Relaxed structures: NiAl with Pb on 2 of 10 Al sites

The cell and atoms relaxed within their starting symmetry. The learned potential PET-MAD chose the sites of any additives.

The crystal (Al8Ni10Pb2), relaxed in r2SCAN:
{"group": "P-1", "cell": {"a": 6.485, "b": 6.593, "c": 6.667, "alpha": 100.94, "beta": 112.7, "gamma": 90.19}, "sites": [["Al", "1d", 0.5, 0, 0], ["Al", "1h", 0.5, 0.5, 0.5], ["Al", "2i", 0.1054, 0.2991, 0.4929], ["Al", "2i", 0.1089, 0.8191, 0.0012], ["Al", "2i", 0.3001, 0.9053, 0.5047], ["Ni", "2i", 0.0878, 0.0384, 0.735], ["Ni", "2i", 0.1167, 0.5704, 0.2912], ["Ni", "2i", 0.2861, 0.6659, 0.735], ["Ni", "2i", 0.3054, 0.1409, 0.2642], ["Ni", "2i", 0.4961, 0.7698, 0.2659], ["Pb", "2i", 0.2839, 0.4, 0.0002]]}
